Relaxed structures: Pnnm FeSe2(010) on R-3c Al2O3(01-12)

3 cells of FeSe2(010) on 2 of Al2O3(01-12), with [100] along [2-1-10]; the film is strained by −0.4% and −4.5% in the plane and +0.7% along its normal. The learned potential PET-MAD placed the film on the substrate, for up to three pairs of terminations. DFT then relaxed up to 6 Å on each side of the interface, with the rest of the substrate held and the rest of the film rigid, and the same atoms of each slab alone.

The interface (40 Al, 24 Fe, 60 O and 48 Se atoms), relaxed in r2SCAN+rVV10:
172
Lattice="4.7491 0 0 0 10.229 0 0 0 53.76" pbc="T T F"
O 3.141 1.017 7.009
O 3.983 3.575 7.01
O 3.141 6.132 7.009
O 3.983 8.689 7.01
Al 4.614 0.123 7.417
Al 2.51 2.68 7.418
Al 4.614 5.237 7.417
Al 2.51 7.795 7.418
O 0.93 1.597 7.923
O 1.445 4.154 7.923
O 0.93 6.712 7.923
O 1.445 9.268 7.923
Al 2.357 0.474 8.698
Al 0.019 3.032 8.699
Al 2.357 5.589 8.698
Al 0.019 8.146 8.699
O 3.11 2.291 9.148
O 4.014 4.849 9.149
O 3.11 7.406 9.148
O 4.014 9.964 9.149
O 1.638 0.562 10.425
O 0.736 3.118 10.425
O 1.638 5.676 10.425
O 0.736 8.232 10.425
Al 2.376 2.348 10.81
Al 4.748 4.905 10.812
Al 2.376 7.463 10.81
Al 4.748 10.02 10.812
O 3.829 1.233 11.518
O 3.295 3.791 11.518
O 3.829 6.348 11.518
O 3.295 8.905 11.518
Al 2.375 0.119 12.226
Al 0 2.676 12.226
Al 2.375 5.233 12.226
Al 0 7.79 12.226
O 1.647 1.909 12.582
O 0.727 4.466 12.582
O 1.647 7.023 12.582
O 0.727 9.58 12.582
O 3.102 0.206 13.927
O 4.022 2.763 13.927
O 3.102 5.32 13.927
O 4.022 7.878 13.927
Al 2.375 1.996 14.282
Al 0 4.553 14.282
Al 2.375 7.11 14.282
Al 0 9.668 14.282
O 0.92 0.881 14.99
O 1.454 3.438 14.99
O 0.92 5.995 14.99
O 1.454 8.553 14.99
Al 0 2.323 15.698
Al 2.375 4.881 15.698
Al 0 7.438 15.698
Al 2.375 9.995 15.698
O 3.102 1.556 16.053
O 4.022 4.114 16.053
O 3.102 6.671 16.053
O 4.022 9.228 16.053
O 0.727 2.411 17.399
O 1.647 4.968 17.399
O 0.727 7.525 17.399
O 1.647 10.082 17.399
Al 2.375 1.643 17.754
Al 0 4.201 17.754
Al 2.375 6.758 17.754
Al 0 9.315 17.754
O 3.293 3.087 18.443
O 3.83 0.522 18.456
O 3.829 5.649 18.458
O 3.296 8.2 18.465
Al 0.005 1.966 19.148
Al 2.373 4.531 19.161
Al 4.748 7.089 19.183
Al 2.379 9.637 19.18
O 1.648 1.191 19.533
O 0.728 3.762 19.525
O 1.642 6.324 19.555
O 0.733 8.872 19.555
O 4.008 2.03 20.807
O 3.103 4.596 20.825
O 4.015 7.177 20.885
O 3.112 9.704 20.887
Al 2.375 1.276 21.243
Al 0.002 3.867 21.228
Al 2.362 6.403 21.289
Al 0.019 8.954 21.276
O 1.446 2.713 21.933
O 0.936 0.186 21.983
O 0.932 5.275 21.987
O 1.43 7.861 22.04
Al 4.667 1.658 22.511
Al 2.45 4.177 22.588
Al 4.658 6.739 22.633
Al 2.455 9.342 22.687
O 3.993 3.326 22.927
O 3.193 0.798 23.017
O 3.148 5.837 22.977
O 3.94 8.414 23.126
Se 1.064 3.195 24.856
Se 1.052 9.847 24.889
Se 0.907 6.493 24.967
Fe 4.372 1.381 25.655
Fe 4.371 8.227 25.705
Fe 4.363 4.798 25.779
Se 2.962 3.077 26.386
Se 2.965 6.519 26.388
Se 2.967 9.93 26.387
Se 0.584 1.396 27.758
Se 0.58 4.801 27.808
Se 0.569 8.219 27.784
Fe 1.95 3.092 28.543
Fe 1.947 6.516 28.535
Fe 1.952 9.924 28.537
Se 3.336 1.394 29.296
Se 3.328 4.805 29.309
Se 3.33 8.22 29.304
Se 0.958 3.099 30.669
Se 0.958 6.509 30.669
Se 0.958 9.919 30.669
Fe 4.328 1.397 31.431
Fe 4.328 4.807 31.431
Fe 4.328 8.217 31.431
Se 2.947 3.109 32.191
Se 2.947 6.519 32.191
Se 2.947 9.928 32.191
Se 0.574 1.403 33.561
Se 0.574 4.813 33.561
Se 0.574 8.223 33.561
Fe 1.953 3.103 34.324
Fe 1.953 6.513 34.324
Fe 1.953 9.922 34.324
Se 3.332 1.395 35.084
Se 3.332 4.805 35.084
Se 3.332 8.214 35.084
Se 0.958 3.099 36.456
Se 0.958 6.509 36.456
Se 0.958 9.919 36.456
Fe 4.328 1.397 37.218
Fe 4.328 4.807 37.218
Fe 4.328 8.217 37.218
Se 2.947 3.109 37.978
Se 2.947 6.519 37.978
Se 2.947 9.928 37.978
Se 0.574 1.403 39.348
Se 0.574 4.813 39.348
Se 0.574 8.223 39.348
Fe 1.953 3.103 40.111
Fe 1.953 6.513 40.111
Fe 1.953 9.922 40.111
Se 3.332 1.395 40.872
Se 3.332 4.805 40.872
Se 3.332 8.214 40.872
Se 0.962 3.101 42.238
Se 0.962 6.51 42.238
Se 0.962 9.92 42.238
Fe 4.323 1.395 42.998
Fe 4.323 4.804 42.998
Fe 4.323 8.214 42.998
Se 2.968 3.101 43.764
Se 2.968 6.511 43.764
Se 2.968 9.921 43.764
Se 0.57 1.395 45.19
Se 0.57 4.805 45.19
Se 0.57 8.214 45.19
Fe 2.047 3.099 45.772
Fe 2.047 6.509 45.772
Fe 2.047 9.918 45.772
Se 3.319 1.395 46.738
Se 3.319 4.805 46.738
Se 3.319 8.215 46.738

The strained slab of Pnnm FeSe2(010) alone (24 Fe and 48 Se atoms), relaxed in r2SCAN+rVV10:
72
Lattice="4.7491 0 0 0 10.229 0 0 0 35.84" pbc="T T F"
Se 0.982 3.135 6.938
Se 0.982 6.545 6.938
Se 0.982 9.955 6.938
Fe 4.461 1.431 7.903
Fe 4.461 4.84 7.903
Fe 4.461 8.25 7.903
Se 3.024 3.136 8.52
Se 3.024 6.545 8.52
Se 3.024 9.955 8.52
Se 0.656 1.431 9.925
Se 0.656 4.84 9.925
Se 0.656 8.25 9.925
Fe 2.02 3.136 10.688
Fe 2.02 6.545 10.688
Fe 2.02 9.955 10.688
Se 3.405 1.431 11.452
Se 3.405 4.841 11.452
Se 3.405 8.25 11.452
Se 1.028 3.134 12.818
Se 1.028 6.544 12.818
Se 1.028 9.954 12.818
Fe 4.397 1.432 13.58
Fe 4.397 4.842 13.58
Fe 4.397 8.252 13.58
Se 3.017 3.144 14.34
Se 3.017 6.554 14.34
Se 3.017 9.963 14.34
Se 0.644 1.439 15.71
Se 0.644 4.848 15.71
Se 0.644 8.258 15.71
Fe 2.023 3.138 16.473
Fe 2.023 6.548 16.473
Fe 2.023 9.957 16.473
Se 3.402 1.43 17.234
Se 3.402 4.84 17.234
Se 3.402 8.25 17.234
Se 1.028 3.134 18.606
Se 1.028 6.544 18.606
Se 1.028 9.954 18.606
Fe 4.397 1.432 19.368
Fe 4.397 4.842 19.368
Fe 4.397 8.252 19.368
Se 3.017 3.144 20.128
Se 3.017 6.554 20.128
Se 3.017 9.963 20.128
Se 0.644 1.439 21.498
Se 0.644 4.848 21.498
Se 0.644 8.258 21.498
Fe 2.023 3.138 22.261
Fe 2.023 6.548 22.261
Fe 2.023 9.957 22.261
Se 3.402 1.43 23.021
Se 3.402 4.84 23.021
Se 3.402 8.25 23.021
Se 1.032 3.136 24.387
Se 1.032 6.545 24.387
Se 1.032 9.955 24.387
Fe 4.393 1.43 25.148
Fe 4.393 4.839 25.148
Fe 4.393 8.249 25.148
Se 3.038 3.136 25.913
Se 3.038 6.546 25.913
Se 3.038 9.956 25.913
Se 0.64 1.43 27.34
Se 0.64 4.84 27.34
Se 0.64 8.249 27.34
Fe 2.117 3.134 27.921
Fe 2.117 6.544 27.921
Fe 2.117 9.953 27.921
Se 3.389 1.431 28.887
Se 3.389 4.84 28.887
Se 3.389 8.25 28.887
